Relaxed structures: I4/mcm Ta2Ni(110) on P42/mnm SnO2(101)

4 cells of Ta2Ni(110) on 3 of SnO2(101), with [001] along [010]; the film is strained by −1.4% and −1.6% in the plane and +1.7% along its normal. The learned potential PET-MAD placed the film on the substrate, for up to three pairs of terminations. DFT then relaxed up to 6 Å on each side of the interface, with the rest of the substrate held and the rest of the film rigid, and the same atoms of each slab alone.

The interface (24 Ni, 84 O, 42 Sn and 48 Ta atoms), relaxed in r2SCAN+rVV10:
198
Lattice="4.7519 0 0 0 17.195 0 0 0 44.8" pbc="T T F"
O 0.876 0.989 6.835
O 1.494 3.852 6.833
O 0.876 6.72 6.835
O 1.494 9.583 6.833
O 0.876 12.452 6.835
O 1.494 15.315 6.833
Sn 2.195 2.227 7.707
Sn 0.182 5.092 7.707
Sn 2.195 7.959 7.707
Sn 0.182 10.824 7.707
Sn 2.195 13.69 7.707
Sn 0.182 16.555 7.707
O 3.286 0.513 8.405
O 3.84 3.379 8.408
O 3.286 6.245 8.405
O 3.84 9.11 8.408
O 3.286 11.977 8.405
O 3.84 14.842 8.408
O 1.455 2.027 9.588
O 0.92 4.892 9.589
O 1.455 7.759 9.588
O 0.92 10.623 9.589
O 1.455 13.49 9.588
O 0.92 16.355 9.589
Sn 2.407 0.357 10.314
Sn 4.72 3.222 10.315
Sn 2.407 6.088 10.314
Sn 4.72 8.953 10.315
Sn 2.407 11.82 10.314
Sn 4.72 14.685 10.315
O 3.825 1.568 11.135
O 3.3 4.433 11.133
O 3.825 7.3 11.135
O 3.3 10.165 11.133
O 3.825 13.031 11.135
O 3.3 15.896 11.133
O 1.452 0.232 12.162
O 0.923 3.098 12.162
O 1.452 5.964 12.162
O 0.923 8.829 12.162
O 1.452 11.695 12.162
O 0.923 14.561 12.162
Sn 0 1.436 12.974
Sn 2.376 4.302 12.974
Sn 0 7.168 12.974
Sn 2.376 10.034 12.974
Sn 0 12.899 12.974
Sn 2.376 15.765 12.974
O 3.3 2.64 13.787
O 3.828 5.506 13.787
O 3.3 8.372 13.787
O 3.828 11.238 13.787
O 3.3 14.104 13.787
O 3.828 16.97 13.787
O 0.923 1.306 14.819
O 1.452 4.172 14.819
O 0.923 7.037 14.819
O 1.452 9.903 14.819
O 0.923 12.769 14.819
O 1.452 15.635 14.819
Sn 2.376 2.51 15.631
Sn 0 5.376 15.631
Sn 2.376 8.242 15.631
Sn 0 11.107 15.631
Sn 2.376 13.973 15.631
Sn 0 16.839 15.631
O 3.3 0.848 16.444
O 3.828 3.714 16.444
O 3.3 6.58 16.444
O 3.828 9.446 16.444
O 3.3 12.312 16.444
O 3.828 15.178 16.444
O 1.452 2.38 17.476
O 0.923 5.246 17.476
O 1.452 8.111 17.476
O 0.923 10.977 17.476
O 1.452 13.843 17.476
O 0.923 16.709 17.476
Sn 2.376 0.718 18.288
Sn 0 3.584 18.288
Sn 2.376 6.45 18.288
Sn 0 9.316 18.288
Sn 2.376 12.181 18.288
Sn 0 15.047 18.288
O 3.828 1.922 19.101
O 3.3 4.788 19.101
O 3.828 7.654 19.101
O 3.3 10.52 19.101
O 3.828 13.386 19.101
O 3.3 16.251 19.101
O 0.955 9.171 20.117
O 1.443 12.024 20.108
O 0.929 14.912 20.128
O 1.462 0.591 20.16
O 0.908 3.441 20.163
O 1.458 6.307 20.156
Sn 2.397 4.627 20.932
Sn 0.012 7.565 20.939
Sn 2.4 10.386 20.939
Sn 0.008 13.228 20.909
Sn 2.379 16.094 20.933
Sn 4.724 1.763 20.953
O 3.356 14.485 21.717
O 3.808 0.113 21.774
O 3.835 5.888 21.77
O 3.767 11.648 21.771
O 3.321 3.005 21.854
O 3.37 8.773 21.855
O 1.41 10.269 22.717
O 0.92 13.091 22.728
O 0.829 1.607 22.841
O 1.52 4.517 22.796
O 1.049 7.395 22.786
O 1.533 15.915 22.846
Sn 0.117 5.773 23.493
Sn 2.434 14.131 23.554
Sn 0.015 17.019 23.61
Sn 2.281 2.765 23.691
Sn 2.313 8.72 23.726
Sn 4.733 11.431 23.654
O 3.553 6.68 24.773
O 0.131 4.558 25.122
O 0.299 9.027 25.055
O 0.529 13.796 25.359
O 4.198 1.778 25.987
O 2.461 15.635 25.985
Ta 3.721 8.294 26.381
Ta 3.729 14.163 26.435
Ta 1.433 1.59 26.531
Ta 3.708 5.622 26.517
Ta 1.43 9.785 26.469
Ta 1.391 12.502 26.542
Ta 3.743 17.105 26.469
Ta 1.421 4.184 26.609
Ta 3.752 11.255 27.737
Ta 1.277 15.702 27.651
Ta 1.389 6.986 27.778
Ta 3.795 2.772 27.854
Ni 2.569 0.573 28.61
Ni 0.193 9.133 28.619
Ni 0.176 13.472 28.588
Ni 2.53 13.468 28.596
Ni 0.199 0.569 28.665
Ni 0.204 4.865 28.73
Ni 2.585 9.127 28.659
Ni 2.59 4.884 28.753
Ta 1.375 11.303 29.422
Ta 3.687 15.602 29.422
Ta 1.405 2.689 29.479
Ta 3.766 7.017 29.451
Ta 1.375 8.384 30.849
Ta 3.734 12.679 30.815
Ta 1.351 14.228 30.836
Ta 3.742 1.324 30.859
Ta 3.759 4.059 30.898
Ta 1.383 5.647 30.897
Ta 3.748 9.936 30.851
Ta 1.368 16.956 30.854
Ta 1.372 2.704 32.248
Ta 3.748 7.002 32.248
Ta 1.372 11.301 32.248
Ta 3.748 15.6 32.248
Ni 0.184 0.554 33.07
Ni 2.559 0.554 33.07
Ni 0.183 4.853 33.07
Ni 2.56 4.853 33.07
Ni 0.184 9.152 33.07
Ni 2.559 9.151 33.07
Ni 0.183 13.45 33.07
Ni 2.56 13.451 33.07
Ta 3.748 2.704 33.867
Ta 1.372 7.003 33.867
Ta 3.748 11.302 33.867
Ta 1.372 15.6 33.867
Ta 1.37 1.335 35.249
Ta 1.369 4.076 35.246
Ta 3.746 5.633 35.249
Ta 3.745 8.374 35.246
Ta 1.37 9.932 35.249
Ta 1.369 12.673 35.246
Ta 3.746 14.231 35.249
Ta 3.745 16.972 35.246
Ta 3.747 2.705 36.582
Ta 1.371 7.004 36.582
Ta 3.747 11.303 36.582
Ta 1.371 15.601 36.582
Ni 0.182 0.556 37.491
Ni 2.558 0.557 37.491
Ni 0.182 4.856 37.491
Ni 2.558 4.855 37.491
Ni 0.182 9.153 37.491
Ni 2.558 9.155 37.491
Ni 0.182 13.454 37.491
Ni 2.558 13.452 37.491
Ta 1.37 2.708 37.976
Ta 3.746 7.006 37.976
Ta 1.37 11.305 37.976
Ta 3.746 15.604 37.976

The strained slab of I4/mcm Ta2Ni(110) alone (24 Ni and 48 Ta atoms), relaxed in r2SCAN+rVV10:
72
Lattice="4.7519 0 0 0 17.195 0 0 0 25.6" pbc="T T F"
Ta 1.408 1.34 7.065
Ta 1.408 4.03 7.064
Ta 3.784 5.638 7.065
Ta 3.783 8.329 7.064
Ta 1.408 9.937 7.064
Ta 1.408 12.628 7.064
Ta 3.784 14.236 7.065
Ta 3.784 16.927 7.064
Ta 3.784 2.685 8.123
Ta 1.408 6.984 8.123
Ta 3.784 11.282 8.123
Ta 1.408 15.581 8.123
Ni 0.22 0.535 9.171
Ni 2.595 0.535 9.171
Ni 0.22 4.834 9.171
Ni 2.595 4.834 9.171
Ni 0.22 9.133 9.171
Ni 2.595 9.133 9.171
Ni 0.22 13.432 9.171
Ni 2.595 13.432 9.171
Ta 1.407 2.685 9.92
Ta 3.783 6.984 9.92
Ta 1.407 11.282 9.92
Ta 3.783 15.581 9.92
Ta 3.783 1.316 11.36
Ta 3.783 4.053 11.36
Ta 1.407 5.615 11.36
Ta 1.407 8.351 11.36
Ta 3.783 9.914 11.36
Ta 3.783 12.65 11.36
Ta 1.407 14.213 11.36
Ta 1.407 16.949 11.36
Ta 1.408 2.685 12.747
Ta 3.784 6.983 12.747
Ta 1.408 11.282 12.747
Ta 3.784 15.581 12.747
Ni 0.22 0.535 13.569
Ni 2.595 0.535 13.569
Ni 0.219 4.833 13.569
Ni 2.596 4.834 13.569
Ni 0.22 9.133 13.569
Ni 2.595 9.132 13.569
Ni 0.219 13.431 13.569
Ni 2.596 13.432 13.569
Ta 3.784 2.685 14.365
Ta 1.408 6.984 14.365
Ta 3.784 11.283 14.365
Ta 1.408 15.581 14.365
Ta 1.406 1.315 15.748
Ta 1.405 4.056 15.745
Ta 3.782 5.614 15.748
Ta 3.781 8.355 15.745
Ta 1.406 9.913 15.748
Ta 1.405 12.654 15.745
Ta 3.782 14.212 15.748
Ta 3.781 16.953 15.745
Ta 3.783 2.686 17.081
Ta 1.407 6.985 17.081
Ta 3.783 11.284 17.081
Ta 1.407 15.582 17.081
Ni 0.218 0.537 17.99
Ni 2.594 0.538 17.99
Ni 0.218 4.837 17.99
Ni 2.594 4.835 17.99
Ni 0.218 9.134 17.99
Ni 2.594 9.136 17.99
Ni 0.218 13.434 17.99
Ni 2.594 13.433 17.99
Ta 1.406 2.689 18.475
Ta 3.782 6.987 18.475
Ta 1.406 11.286 18.475
Ta 3.782 15.585 18.475
